Relaxed structures: I-42d AgAlTe2(110) on P-3m1 BaMg2P2(0001)

3 cells of AgAlTe2(110) on 10 of BaMg2P2(0001), with [1-11] along [1-100]; the film is strained by +3.2% and −1.8% in the plane and −0.9% along its normal. The learned potential PET-MAD placed the film on the substrate, for up to three pairs of terminations. DFT then relaxed up to 6 Å on each side of the interface, with the rest of the substrate held and the rest of the film rigid, and the same atoms of each slab alone.

The interface (27 Ag, 27 Al, 30 Ba, 60 Mg, 60 P and 54 Te atoms), relaxed in r2SCAN+rVV10:
258
Lattice="0 7.5345 0 -21.7501 0 0 0 0 56" pbc="T T F"
Mg -19.581 1.257 7.317
Mg -15.231 1.257 7.317
Mg -10.881 1.257 7.317
Mg -6.531 1.257 7.317
Mg -2.181 1.257 7.317
Mg -17.406 5.025 7.317
Mg -13.056 5.025 7.317
Mg -8.706 5.025 7.317
Mg -4.356 5.025 7.317
Mg -0.006 5.025 7.317
P -17.404 2.511 7.869
P -13.054 2.511 7.869
P -8.704 2.511 7.869
P -4.354 2.511 7.869
P -0.004 2.511 7.869
P -19.579 6.279 7.869
P -15.229 6.279 7.869
P -10.879 6.279 7.869
P -6.529 6.279 7.869
P -2.179 6.279 7.869
Ba -17.399 0.003 10.05
Ba -13.049 0.003 10.05
Ba -8.699 0.003 10.05
Ba -4.349 0.003 10.05
Ba 0.001 0.003 10.05
Ba -19.574 3.77 10.05
Ba -15.224 3.77 10.05
Ba -10.874 3.77 10.05
Ba -6.524 3.77 10.05
Ba -2.174 3.77 10.05
P -19.575 1.256 12.135
P -15.225 1.256 12.135
P -10.875 1.256 12.135
P -6.525 1.256 12.135
P -2.175 1.256 12.135
P -17.4 5.023 12.135
P -13.05 5.023 12.135
P -8.7 5.023 12.135
P -4.35 5.023 12.135
P 0 5.023 12.135
Mg -17.4 2.511 12.894
Mg -13.05 2.511 12.894
Mg -8.7 2.511 12.894
Mg -4.35 2.511 12.894
Mg 0 2.511 12.894
Mg -19.575 6.279 12.894
Mg -15.225 6.279 12.894
Mg -10.875 6.279 12.894
Mg -6.525 6.279 12.894
Mg -2.175 6.279 12.894
Mg -19.575 1.256 14.751
Mg -15.225 1.256 14.751
Mg -10.875 1.256 14.751
Mg -6.525 1.256 14.751
Mg -2.175 1.256 14.751
Mg -17.4 5.023 14.751
Mg -13.05 5.023 14.751
Mg -8.7 5.023 14.751
Mg -4.35 5.023 14.751
Mg 0 5.023 14.751
P -17.4 2.511 15.51
P -13.05 2.511 15.51
P -8.7 2.511 15.51
P -4.35 2.511 15.51
P 0 2.511 15.51
P -19.575 6.279 15.51
P -15.225 6.279 15.51
P -10.875 6.279 15.51
P -6.525 6.279 15.51
P -2.175 6.279 15.51
Ba -17.4 0 17.611
Ba -13.05 0 17.611
Ba -8.7 0 17.611
Ba -4.35 0 17.611
Ba 0 0 17.611
Ba -19.575 3.767 17.611
Ba -15.225 3.767 17.611
Ba -10.875 3.767 17.611
Ba -6.525 3.767 17.611
Ba -2.175 3.767 17.611
P -19.575 1.256 19.713
P -15.225 1.256 19.713
P -10.875 1.256 19.713
P -6.525 1.256 19.713
P -2.175 1.256 19.713
P -17.4 5.023 19.713
P -13.05 5.023 19.713
P -8.7 5.023 19.713
P -4.35 5.023 19.713
P 0 5.023 19.713
Mg -17.4 2.511 20.472
Mg -13.05 2.511 20.472
Mg -8.7 2.511 20.472
Mg -4.35 2.511 20.472
Mg 0 2.511 20.472
Mg -19.575 6.279 20.472
Mg -15.225 6.279 20.472
Mg -10.875 6.279 20.472
Mg -6.525 6.279 20.472
Mg -2.175 6.279 20.472
Mg -19.575 1.256 22.329
Mg -15.225 1.256 22.329
Mg -10.875 1.256 22.329
Mg -6.525 1.256 22.329
Mg -2.175 1.256 22.329
Mg -17.4 5.023 22.329
Mg -13.05 5.023 22.329
Mg -8.7 5.023 22.329
Mg -4.35 5.023 22.329
Mg 0 5.023 22.329
P -17.4 2.511 23.088
P -13.05 2.511 23.088
P -8.7 2.511 23.088
P -4.35 2.511 23.088
P 0 2.511 23.088
P -19.575 6.279 23.088
P -15.225 6.279 23.088
P -10.875 6.279 23.088
P -6.525 6.279 23.088
P -2.175 6.279 23.088
Ba -2.092 3.709 25.134
Ba -19.61 3.799 25.096
Ba -17.387 0.009 25.155
Ba -13.111 0.028 25.167
Ba -6.53 3.719 25.228
Ba -15.265 3.806 25.221
Ba -10.92 3.805 25.215
Ba -8.695 7.526 25.227
Ba -4.303 7.522 25.23
Ba -0.003 7.477 25.191
P -19.561 1.27 26.895
P -4.287 4.928 26.985
P -10.954 1.264 27.08
P -17.494 5.08 27.056
P -21.695 4.922 27.245
P -13.152 5.136 27.222
P -6.454 1.258 27.54
P -2.108 0.93 27.747
P -8.824 4.959 27.81
Mg -17.687 2.659 27.855
Mg -19.62 6.38 27.926
P -15.412 1.394 27.958
Mg -2.145 5.838 28.029
Mg -21.501 2.479 28.081
Mg -12.954 2.675 28.073
Mg -6.205 6.249 28.146
Mg -11.093 6.392 28.058
Mg -8.859 2.268 28.182
Mg -4.183 2.614 28.15
Mg -15.4 6.182 28.191
Ag -6.344 2.187 29.889
Al -1.493 0.788 30.065
Al -8.435 5.28 30.119
Al -15.432 2.28 30.165
Te -20.649 0.595 30.303
Te -2.282 3.255 30.442
Te -9.313 0.296 30.482
Te -16.599 4.966 30.522
Te -5.932 4.98 30.576
Te -13.053 2.958 30.782
Ag -19.255 5.785 30.847
Ag -12.006 0.462 30.874
Te -16.835 1.289 32.239
Te -9.491 4.075 32.315
Te -2.365 6.906 32.274
Al -1.544 4.439 32.618
Al -15.965 6.376 32.65
Te -6.089 1.533 32.692
Ag -19.618 1.587 32.675
Al -8.705 1.607 32.702
Te -20.63 4.216 32.693
Ag -5.054 6.489 32.735
Te -13.329 6.547 32.785
Ag -12.069 4.135 33.148
Ag -16.199 2.609 34.596
Te -9.777 0.389 34.749
Te -2.495 3.042 34.668
Ag -8.861 5.293 34.739
Al -12.405 0.339 34.844
Ag -1.574 0.397 34.79
Al -5.125 2.85 34.801
Te -17.005 5.284 34.789
Al -19.638 5.362 34.834
Te -20.512 0.303 34.935
Te -13.388 2.746 35.043
Te -6.062 5.292 34.976
Ag -8.754 1.571 37.027
Te -5.983 1.559 36.958
Te -20.483 4.07 36.958
Ag -1.504 4.082 37.027
Ag -16.004 6.594 37.027
Te -13.233 6.582 36.958
Al -19.644 1.585 37.05
Te -17.011 1.64 37.134
Al -12.394 4.097 37.05
Te -9.761 4.152 37.134
Al -5.144 6.609 37.05
Te -2.511 6.663 37.134
Te -20.635 0.379 39.172
Te -13.385 2.89 39.172
Te -6.135 5.402 39.172
Ag -12.375 0.31 39.272
Te -9.604 0.305 39.348
Al -1.517 0.331 39.257
Al -16.017 2.842 39.257
Ag -5.125 2.821 39.272
Te -2.353 2.817 39.348
Ag -19.625 5.333 39.272
Te -16.854 5.328 39.348
Al -8.767 5.354 39.257
Te -16.858 1.559 41.397
Te -9.608 4.07 41.397
Te -2.358 6.582 41.397
Ag -19.629 1.571 41.466
Al -8.769 1.585 41.49
Ag -12.379 4.082 41.466
Al -1.519 4.097 41.49
Al -16.019 6.609 41.49
Ag -5.129 6.594 41.466
Te -6.136 1.64 41.573
Te -20.636 4.152 41.573
Te -13.386 6.663 41.573
Te -9.76 0.379 43.611
Te -2.51 2.89 43.611
Te -17.01 5.402 43.611
Al -12.392 0.331 43.696
Ag -1.5 0.31 43.711
Ag -16 2.821 43.711
Al -5.142 2.842 43.696
Ag -8.75 5.333 43.711
Al -19.642 5.354 43.696
Te -20.479 0.305 43.788
Te -13.229 2.817 43.788
Te -5.978 5.328 43.788
Te -6.067 1.518 45.759
Te -20.567 4.03 45.759
Te -13.317 6.541 45.759
Al -19.548 1.614 45.903
Al -12.298 4.125 45.903
Al -5.048 6.637 45.903
Te -16.907 1.494 46.006
Te -9.657 4.005 46.006
Te -2.407 6.517 46.006
Ag -8.898 1.147 46.17
Ag -1.648 3.658 46.17
Ag -16.148 6.17 46.17
Ag -11.918 0.654 47.429
Al -1.306 0.888 47.407
Ag -4.668 3.165 47.429
Al -15.806 3.4 47.407
Ag -19.168 5.677 47.429
Al -8.556 5.912 47.407
Te -20.555 0.525 48.042
Te -13.306 3.036 48.042
Te -6.056 5.548 48.042
Te -9.555 0.276 48.701
Te -2.305 2.787 48.701
Te -16.805 5.299 48.701

The strained slab of I-42d AgAlTe2(110) alone (27 Ag, 27 Al and 54 Te atoms), relaxed in r2SCAN+rVV10:
108
Lattice="0 7.5345 0 -21.7501 0 0 0 0 32" pbc="T T F"
Te -20.698 0.408 6.566
Te -13.447 2.919 6.566
Te -6.198 5.431 6.565
Te -9.532 0.427 7.205
Te -2.282 2.939 7.205
Te -16.782 5.45 7.204
Al -1.102 0.698 7.817
Ag -12.217 0.875 7.846
Al -15.601 3.209 7.816
Ag -4.967 3.387 7.846
Al -8.351 5.72 7.817
Ag -19.467 5.898 7.845
Ag -20.015 1.288 9.074
Ag -12.766 3.799 9.074
Ag -5.517 6.31 9.073
Te -17.066 1.605 9.249
Te -9.816 4.117 9.25
Te -2.566 6.628 9.249
Al -8.802 1.689 9.364
Al -1.552 4.2 9.364
Al -16.052 6.712 9.363
Te -6.166 1.561 9.49
Te -20.666 4.073 9.49
Te -13.416 6.584 9.49
Ag -1.566 0.321 11.55
Te -9.78 0.422 11.474
Ag -16.066 2.833 11.55
Te -2.53 2.933 11.474
Te -17.03 5.445 11.474
Te -20.524 0.283 11.644
Al -12.412 0.306 11.567
Te -13.274 2.794 11.644
Al -5.162 2.817 11.567
Al -19.662 5.329 11.567
Ag -8.816 5.345 11.55
Te -6.023 5.306 11.644
Te -6.014 1.559 13.703
Te -20.514 4.071 13.703
Te -13.264 6.582 13.703
Al -19.674 1.586 13.795
Ag -8.784 1.571 13.772
Al -12.424 4.098 13.795
Ag -1.534 4.083 13.772
Ag -16.034 6.594 13.772
Al -5.174 6.609 13.795
Te -17.042 1.641 13.879
Te -9.792 4.152 13.879
Te -2.542 6.664 13.879
Te -20.666 0.38 15.916
Te -13.416 2.891 15.916
Te -6.166 5.402 15.916
Ag -12.405 0.31 16.017
Al -1.548 0.331 16.002
Al -16.048 2.843 16.002
Ag -5.155 2.822 16.017
Ag -19.655 5.333 16.017
Al -8.798 5.354 16.002
Te -9.634 0.306 16.093
Te -2.384 2.817 16.093
Te -16.884 5.329 16.093
Te -16.889 1.559 18.142
Te -9.639 4.071 18.142
Te -2.389 6.582 18.142
Ag -19.659 1.571 18.211
Al -8.799 1.586 18.235
Ag -12.409 4.083 18.211
Al -1.549 4.098 18.235
Al -16.049 6.609 18.235
Ag -5.159 6.594 18.211
Te -6.167 1.641 18.319
Te -20.667 4.152 18.319
Te -13.417 6.664 18.319
Al -12.423 0.331 20.441
Te -9.791 0.38 20.356
Al -5.173 2.843 20.441
Te -2.541 2.891 20.356
Al -19.673 5.354 20.441
Te -17.041 5.402 20.356
Te -20.509 0.306 20.532
Ag -1.53 0.31 20.456
Ag -16.03 2.822 20.456
Te -13.259 2.817 20.532
Ag -8.78 5.333 20.456
Te -6.009 5.329 20.532
Te -6.097 1.519 22.504
Te -20.597 4.03 22.504
Te -13.347 6.542 22.504
Al -19.579 1.615 22.648
Al -12.329 4.126 22.648
Al -5.079 6.638 22.648
Te -16.938 1.495 22.751
Te -9.688 4.006 22.751
Te -2.438 6.518 22.751
Ag -8.929 1.147 22.915
Ag -1.679 3.659 22.915
Ag -16.179 6.17 22.915
Ag -11.949 0.654 24.174
Al -1.337 0.889 24.152
Ag -4.699 3.166 24.174
Al -15.837 3.401 24.152
Ag -19.199 5.677 24.174
Al -8.586 5.912 24.152
Te -20.586 0.525 24.787
Te -13.336 3.037 24.787
Te -6.086 5.548 24.787
Te -9.586 0.277 25.446
Te -2.336 2.788 25.446
Te -16.836 5.3 25.446
